Relaxed structures from a DFT study of the reaction BH3(g) → BH2* + H* (dissociative adsorption; BH2 goes to the B atom and H to the Ge atom) at the two atoms of one dimer (bare Ge and bare B) on clean Ge(001)-2×1

They can include metastable forms and reference structures, such as a clean host or a free molecule. Learned potentials proposed many of the starting structures, and made any amorphous part.

A slab (BGe111H32, net moment 1 μB), relaxed in r2SCAN+rVV10 with the first 64 atoms held:
144
Lattice="16.001 0 0 0 16.001 0 0 0 22.5" pbc="T T F"
H 2 0.829 6
H 6 0.829 6
H 10.001 0.829 6
H 14.001 0.829 6
H 2 3.171 6
H 6 3.171 6
H 10.001 3.171 6
H 14.001 3.171 6
H 2 4.829 6
H 6 4.829 6
H 10.001 4.829 6
H 14.001 4.829 6
H 2 7.171 6
H 6 7.171 6
H 10.001 7.171 6
H 14.001 7.171 6
H 2 8.83 6
H 6 8.83 6
H 10.001 8.83 6
H 14.001 8.83 6
H 2 11.172 6
H 6 11.172 6
H 10.001 11.172 6
H 14.001 11.172 6
H 2 12.83 6
H 6 12.83 6
H 10.001 12.83 6
H 14.001 12.83 6
H 2 15.172 6
H 6 15.172 6
H 10.001 15.172 6
H 14.001 15.172 6
Ge 2 2 7
Ge 6 2 7
Ge 10.001 2 7
Ge 14.001 2 7
Ge 2 6 7
Ge 6 6 7
Ge 10.001 6 7
Ge 14.001 6 7
Ge 2 10.001 7
Ge 6 10.001 7
Ge 10.001 10.001 7
Ge 14.001 10.001 7
Ge 2 14.001 7
Ge 6 14.001 7
Ge 10.001 14.001 7
Ge 14.001 14.001 7
Ge 0 2 8.414
Ge 4 2 8.414
Ge 8.001 2 8.414
Ge 12.001 2 8.414
Ge 0 6 8.414
Ge 4 6 8.414
Ge 8.001 6 8.414
Ge 12.001 6 8.414
Ge 0 10.001 8.414
Ge 4 10.001 8.414
Ge 8.001 10.001 8.414
Ge 12.001 10.001 8.414
Ge 0 14.001 8.414
Ge 4 14.001 8.414
Ge 8.001 14.001 8.414
Ge 12.001 14.001 8.414
Ge 4.062 0 9.823
Ge 7.989 0 9.829
Ge 12.059 0 9.826
Ge 15.983 0 9.828
Ge 4.017 4.002 9.828
Ge 7.937 4.002 9.824
Ge 12.023 3.996 9.816
Ge 15.937 4.003 9.825
Ge 4.066 8 9.826
Ge 7.983 8.001 9.822
Ge 12.057 8 9.822
Ge 15.992 8.001 9.821
Ge 4.017 11.999 9.828
Ge 7.937 12 9.824
Ge 12.024 12.004 9.815
Ge 15.936 11.999 9.825
Ge 2.03 0.001 11.144
Ge 1.967 4.001 11.144
Ge 9.982 3.977 11.124
Ge 2.034 8.001 11.145
Ge 10.024 8.001 11.143
Ge 1.967 12 11.144
Ge 9.982 12.024 11.123
Ge 10.033 0 11.158
Ge 6.027 0 11.33
Ge 14.021 0.001 11.336
Ge 5.974 4.008 11.339
Ge 13.968 4.006 11.334
Ge 6.031 8 11.338
Ge 14.031 8.001 11.315
Ge 5.974 11.994 11.339
Ge 13.967 11.996 11.334
Ge 1.996 2.001 12.534
Ge 9.994 2.002 12.538
Ge 1.993 6.001 12.534
Ge 9.967 5.978 12.507
Ge 1.994 10.001 12.536
Ge 9.967 10.023 12.508
Ge 1.996 14.001 12.532
Ge 9.995 13.999 12.536
Ge 5.994 2.001 12.79
Ge 13.994 2.007 12.793
Ge 6.003 6.006 12.812
Ge 13.99 6.017 12.788
Ge 6.004 9.995 12.81
Ge 13.989 9.985 12.787
Ge 5.994 14 12.791
Ge 13.994 13.995 12.795
Ge 3.908 1.873 14.129
Ge 11.903 1.914 14.133
Ge 0.081 2.13 14.127
Ge 8.078 2.13 14.128
Ge 0.077 5.872 14.126
Ge 8.107 5.884 14.135
Ge 3.905 6.133 14.132
Ge 11.902 6.196 14.13
Ge 11.902 9.809 14.13
Ge 3.907 9.869 14.132
Ge 0.076 10.127 14.127
Ge 8.106 10.114 14.135
Ge 0.083 13.869 14.126
Ge 8.08 13.868 14.127
Ge 3.907 14.13 14.128
Ge 11.902 14.089 14.133
B 11.058 8.002 14.649
Ge 0.98 -0.001 14.913
Ge 8.982 -0.001 14.899
Ge 3.007 4.003 14.915
Ge 10.964 4.063 14.924
Ge 0.977 8 14.916
Ge 10.964 11.941 14.925
Ge 3.007 11.999 14.915
Ge 9.037 7.999 14.958
Ge 3.37 0.001 15.742
Ge 11.366 0.002 15.731
Ge 0.615 4 15.74
Ge 8.58 4.01 15.743
Ge 3.365 8.001 15.747
Ge 0.615 11.999 15.74
Ge 8.58 11.988 15.743

A slab (BGe111H32, net moment 1 μB), relaxed in r2SCAN+rVV10 with the first 64 atoms held:
144
Lattice="16.001 0 0 0 16.001 0 0 0 22.5" pbc="T T F"
H 2 0.829 6
H 6 0.829 6
H 10.001 0.829 6
H 14.001 0.829 6
H 2 3.171 6
H 6 3.171 6
H 10.001 3.171 6
H 14.001 3.171 6
H 2 4.829 6
H 6 4.829 6
H 10.001 4.829 6
H 14.001 4.829 6
H 2 7.171 6
H 6 7.171 6
H 10.001 7.171 6
H 14.001 7.171 6
H 2 8.83 6
H 6 8.83 6
H 10.001 8.83 6
H 14.001 8.83 6
H 2 11.172 6
H 6 11.172 6
H 10.001 11.172 6
H 14.001 11.172 6
H 2 12.83 6
H 6 12.83 6
H 10.001 12.83 6
H 14.001 12.83 6
H 2 15.172 6
H 6 15.172 6
H 10.001 15.172 6
H 14.001 15.172 6
Ge 2 2 7
Ge 6 2 7
Ge 10.001 2 7
Ge 14.001 2 7
Ge 2 6 7
Ge 6 6 7
Ge 10.001 6 7
Ge 14.001 6 7
Ge 2 10.001 7
Ge 6 10.001 7
Ge 10.001 10.001 7
Ge 14.001 10.001 7
Ge 2 14.001 7
Ge 6 14.001 7
Ge 10.001 14.001 7
Ge 14.001 14.001 7
Ge 0 2 8.414
Ge 4 2 8.414
Ge 8.001 2 8.414
Ge 12.001 2 8.414
Ge 0 6 8.414
Ge 4 6 8.414
Ge 8.001 6 8.414
Ge 12.001 6 8.414
Ge 0 10.001 8.414
Ge 4 10.001 8.414
Ge 8.001 10.001 8.414
Ge 12.001 10.001 8.414
Ge 0 14.001 8.414
Ge 4 14.001 8.414
Ge 8.001 14.001 8.414
Ge 12.001 14.001 8.414
Ge 4.016 0 9.828
Ge 7.94 0 9.828
Ge 12.015 0 9.827
Ge 15.936 0 9.825
Ge 4.061 4 9.824
Ge 7.99 4 9.825
Ge 12.071 3.999 9.821
Ge 15.979 4.004 9.831
Ge 4.004 8 9.824
Ge 7.935 8.001 9.811
Ge 12.018 8 9.822
Ge 15.936 8.001 9.817
Ge 4.061 12.001 9.824
Ge 7.99 12.001 9.826
Ge 12.071 12.002 9.821
Ge 15.979 11.998 9.831
Ge 1.968 0 11.144
Ge 2.029 4.001 11.143
Ge 10.04 3.987 11.135
Ge 1.961 8 11.146
Ge 9.959 8 11.12
Ge 2.029 12.001 11.143
Ge 10.04 12.013 11.136
Ge 9.971 -0.001 11.153
Ge 5.975 0 11.337
Ge 13.97 0 11.335
Ge 6.032 3.995 11.329
Ge 14.023 4.02 11.348
Ge 5.971 8 11.314
Ge 13.981 8.001 11.325
Ge 6.031 12.005 11.329
Ge 14.023 11.981 11.348
Ge 2.001 2.001 12.531
Ge 10.013 2.001 12.543
Ge 1.994 5.998 12.536
Ge 10.041 6.003 12.5
Ge 1.994 10.003 12.533
Ge 10.041 9.997 12.5
Ge 2 14 12.534
Ge 10.013 14 12.545
Ge 6.003 2.002 12.801
Ge 14.003 2.006 12.791
Ge 5.974 6.008 12.777
Ge 13.963 6.024 12.812
Ge 5.973 9.992 12.778
Ge 13.964 9.978 12.814
Ge 6.003 13.998 12.8
Ge 14.003 13.995 12.79
Ge 0.089 1.873 14.126
Ge 8.096 1.861 14.138
Ge 3.91 2.132 14.13
Ge 11.925 2.164 14.143
Ge 3.902 5.871 14.135
Ge 8.086 6.031 14.068
Ge 0.071 6.135 14.122
Ge 0.073 9.865 14.121
Ge 8.087 9.967 14.067
Ge 3.901 10.131 14.133
Ge 11.927 13.841 14.144
Ge 3.912 13.87 14.131
Ge 0.088 14.127 14.128
Ge 8.094 14.138 14.139
Ge 11.874 6.117 14.169
Ge 11.875 9.886 14.169
B 11.173 8.002 14.657
Ge 3.012 0 14.914
Ge 11.036 0.001 14.929
Ge 0.976 4.009 14.913
Ge 9.041 3.969 14.93
Ge 3.003 8.001 14.916
Ge 0.975 11.991 14.914
Ge 9.041 12.029 14.929
Ge 9.138 7.999 15.095
Ge 0.622 0 15.739
Ge 3.369 3.999 15.746
Ge 11.429 4.117 15.718
Ge 0.618 8 15.737
Ge 11.429 11.886 15.717
Ge 3.369 12.002 15.746
Ge 8.64 -0.001 15.751

A slab (B2Ge111H35, net moment 1 μB), relaxed in r2SCAN+rVV10 with the first 64 atoms held:
148
Lattice="16.001 0 0 0 16.001 0 0 0 25" pbc="T T F"
H 2 0.829 6
H 6 0.829 6
H 10.001 0.829 6
H 14.001 0.829 6
H 2 3.171 6
H 6 3.171 6
H 10.001 3.171 6
H 14.001 3.171 6
H 2 4.829 6
H 6 4.829 6
H 10.001 4.829 6
H 14.001 4.829 6
H 2 7.171 6
H 6 7.171 6
H 10.001 7.171 6
H 14.001 7.171 6
H 2 8.83 6
H 6 8.83 6
H 10.001 8.83 6
H 14.001 8.83 6
H 2 11.172 6
H 6 11.172 6
H 10.001 11.172 6
H 14.001 11.172 6
H 2 12.83 6
H 6 12.83 6
H 10.001 12.83 6
H 14.001 12.83 6
H 2 15.172 6
H 6 15.172 6
H 10.001 15.172 6
H 14.001 15.172 6
Ge 2 2 7
Ge 6 2 7
Ge 10.001 2 7
Ge 14.001 2 7
Ge 2 6 7
Ge 6 6 7
Ge 10.001 6 7
Ge 14.001 6 7
Ge 2 10.001 7
Ge 6 10.001 7
Ge 10.001 10.001 7
Ge 14.001 10.001 7
Ge 2 14.001 7
Ge 6 14.001 7
Ge 10.001 14.001 7
Ge 14.001 14.001 7
Ge 0 2 8.414
Ge 4 2 8.414
Ge 8.001 2 8.414
Ge 12.001 2 8.414
Ge 0 6 8.414
Ge 4 6 8.414
Ge 8.001 6 8.414
Ge 12.001 6 8.414
Ge 0 10.001 8.414
Ge 4 10.001 8.414
Ge 8.001 10.001 8.414
Ge 12.001 10.001 8.414
Ge 0 14.001 8.414
Ge 4 14.001 8.414
Ge 8.001 14.001 8.414
Ge 12.001 14.001 8.414
Ge 4.063 0 9.824
Ge 7.99 0 9.829
Ge 12.059 0 9.826
Ge 15.982 0 9.828
Ge 4.017 4.002 9.83
Ge 7.939 4.001 9.825
Ge 12.024 3.996 9.815
Ge 15.934 4.004 9.828
Ge 4.063 8 9.827
Ge 7.98 8.001 9.818
Ge 12.056 8 9.819
Ge 15.992 8.001 9.821
Ge 4.018 11.998 9.83
Ge 7.939 12.001 9.825
Ge 12.025 12.004 9.815
Ge 15.934 11.998 9.828
Ge 2.03 0.001 11.143
Ge 1.967 4.001 11.145
Ge 9.983 3.975 11.124
Ge 2.032 8.001 11.148
Ge 10.021 8 11.134
Ge 1.967 11.999 11.145
Ge 9.984 12.023 11.124
Ge 10.033 -0.001 11.157
Ge 6.03 0 11.331
Ge 14.022 0.001 11.336
Ge 5.977 4.007 11.34
Ge 13.964 4.01 11.339
Ge 6.031 8.001 11.334
Ge 14.03 8.001 11.312
Ge 5.977 11.995 11.34
Ge 13.964 11.992 11.34
Ge 1.997 2 12.534
Ge 10.001 2 12.541
Ge 1.991 6 12.536
Ge 9.98 5.978 12.487
Ge 1.991 10.001 12.538
Ge 9.979 10.02 12.49
Ge 1.998 14.001 12.531
Ge 10.002 13.998 12.537
Ge 6 2.001 12.793
Ge 13.992 2.007 12.795
Ge 6.012 6.01 12.81
Ge 13.969 6.025 12.793
Ge 6.012 9.993 12.808
Ge 13.97 9.977 12.792
Ge 6 14 12.795
Ge 13.993 13.996 12.796
Ge 3.91 1.874 14.128
Ge 11.905 1.918 14.14
Ge 0.082 2.129 14.126
Ge 8.086 2.134 14.133
Ge 0.068 5.876 14.125
Ge 8.136 5.88 14.106
Ge 3.909 6.133 14.131
Ge 11.859 6.219 14.107
Ge 11.86 9.786 14.107
Ge 3.911 9.872 14.132
Ge 0.067 10.124 14.126
Ge 8.133 10.123 14.107
Ge 0.084 13.871 14.124
Ge 8.089 13.869 14.13
Ge 3.909 14.131 14.128
Ge 11.904 14.087 14.139
Ge 0.981 0 14.913
Ge 8.988 0.002 14.907
Ge 3.008 4.004 14.914
Ge 10.987 4.069 14.935
Ge 0.977 8 14.914
Ge 10.988 11.935 14.936
Ge 3.008 12.001 14.914
B 11.195 8.003 15
Ge 8.877 8.002 15.086
Ge 3.372 0.002 15.74
Ge 11.374 0.002 15.735
Ge 0.614 4.002 15.736
Ge 8.606 4.019 15.732
Ge 3.366 8.002 15.744
Ge 0.614 11.999 15.735
Ge 8.606 11.984 15.731
H 11.616 8.001 16.223
B 10.325 8.006 16.631
H 10.229 6.965 17.213
H 10.234 9.05 17.21

A slab (B2Ge111H35, net moment 1 μB), relaxed in r2SCAN+rVV10 with the first 64 atoms held:
148
Lattice="16.001 0 0 0 16.001 0 0 0 25" pbc="T T F"
H 2 0.829 6
H 6 0.829 6
H 10.001 0.829 6
H 14.001 0.829 6
H 2 3.171 6
H 6 3.171 6
H 10.001 3.171 6
H 14.001 3.171 6
H 2 4.829 6
H 6 4.829 6
H 10.001 4.829 6
H 14.001 4.829 6
H 2 7.171 6
H 6 7.171 6
H 10.001 7.171 6
H 14.001 7.171 6
H 2 8.83 6
H 6 8.83 6
H 10.001 8.83 6
H 14.001 8.83 6
H 2 11.172 6
H 6 11.172 6
H 10.001 11.172 6
H 14.001 11.172 6
H 2 12.83 6
H 6 12.83 6
H 10.001 12.83 6
H 14.001 12.83 6
H 2 15.172 6
H 6 15.172 6
H 10.001 15.172 6
H 14.001 15.172 6
Ge 2 2 7
Ge 6 2 7
Ge 10.001 2 7
Ge 14.001 2 7
Ge 2 6 7
Ge 6 6 7
Ge 10.001 6 7
Ge 14.001 6 7
Ge 2 10.001 7
Ge 6 10.001 7
Ge 10.001 10.001 7
Ge 14.001 10.001 7
Ge 2 14.001 7
Ge 6 14.001 7
Ge 10.001 14.001 7
Ge 14.001 14.001 7
Ge 0 2 8.414
Ge 4 2 8.414
Ge 8.001 2 8.414
Ge 12.001 2 8.414
Ge 0 6 8.414
Ge 4 6 8.414
Ge 8.001 6 8.414
Ge 12.001 6 8.414
Ge 0 10.001 8.414
Ge 4 10.001 8.414
Ge 8.001 10.001 8.414
Ge 12.001 10.001 8.414
Ge 0 14.001 8.414
Ge 4 14.001 8.414
Ge 8.001 14.001 8.414
Ge 12.001 14.001 8.414
Ge 4.064 0 9.825
Ge 7.989 0 9.829
Ge 12.058 0 9.826
Ge 15.983 0 9.827
Ge 4.015 4.001 9.828
Ge 7.938 4.002 9.824
Ge 12.025 3.996 9.816
Ge 15.934 4.004 9.828
Ge 4.064 8 9.826
Ge 7.988 8.001 9.822
Ge 12.058 8 9.82
Ge 15.994 8.001 9.819
Ge 4.016 11.999 9.827
Ge 7.939 12 9.824
Ge 12.026 12.004 9.815
Ge 15.934 11.998 9.828
Ge 2.031 0.001 11.143
Ge 1.966 4.001 11.145
Ge 9.984 3.971 11.122
Ge 2.033 8.001 11.147
Ge 10.029 8 11.145
Ge 1.967 12 11.145
Ge 9.985 12.027 11.122
Ge 10.031 -0.001 11.157
Ge 6.031 0 11.334
Ge 14.022 0.001 11.334
Ge 5.973 4.004 11.336
Ge 13.964 4.011 11.34
Ge 6.034 8.001 11.333
Ge 14.033 8.001 11.31
Ge 5.973 11.998 11.336
Ge 13.964 11.992 11.34
Ge 1.998 2 12.534
Ge 10.001 1.997 12.541
Ge 1.988 6 12.535
Ge 9.982 5.967 12.496
Ge 1.99 10.001 12.537
Ge 9.983 10.031 12.499
Ge 1.999 14.001 12.532
Ge 10.003 14 12.539
Ge 6.002 2.002 12.796
Ge 13.994 2.006 12.792
Ge 6.001 6.005 12.803
Ge 13.965 6.028 12.792
Ge 6.002 9.998 12.802
Ge 13.966 9.976 12.79
Ge 6.002 13.999 12.797
Ge 13.995 13.997 12.794
Ge 3.91 1.874 14.129
Ge 11.907 1.921 14.135
Ge 0.082 2.13 14.126
Ge 8.089 2.138 14.137
Ge 8.118 5.835 14.1
Ge 0.065 5.876 14.123
Ge 3.904 6.132 14.131
Ge 11.877 6.242 14.136
Ge 11.881 9.766 14.138
Ge 3.907 9.873 14.132
Ge 0.064 10.125 14.123
Ge 8.118 10.165 14.101
Ge 0.085 13.871 14.124
Ge 8.092 13.863 14.134
Ge 3.909 14.13 14.129
Ge 11.907 14.085 14.135
Ge 0.982 0 14.913
Ge 8.989 0.001 14.903
Ge 3.006 4.003 14.914
Ge 11.001 4.081 14.929
Ge 0.972 8 14.912
Ge 11.003 11.925 14.931
Ge 3.006 12.001 14.914
Ge 8.898 8.001 14.953
B 11.127 8.004 14.954
Ge 3.373 0.002 15.741
Ge 11.374 0.003 15.729
Ge 0.612 4.004 15.735
Ge 3.362 8.002 15.743
Ge 0.612 11.997 15.735
Ge 8.621 4.01 15.756
Ge 8.621 11.991 15.756
B 10.391 8.012 16.592
H 9.048 7.994 16.672
H 10.615 6.97 17.142
H 10.593 9.064 17.133
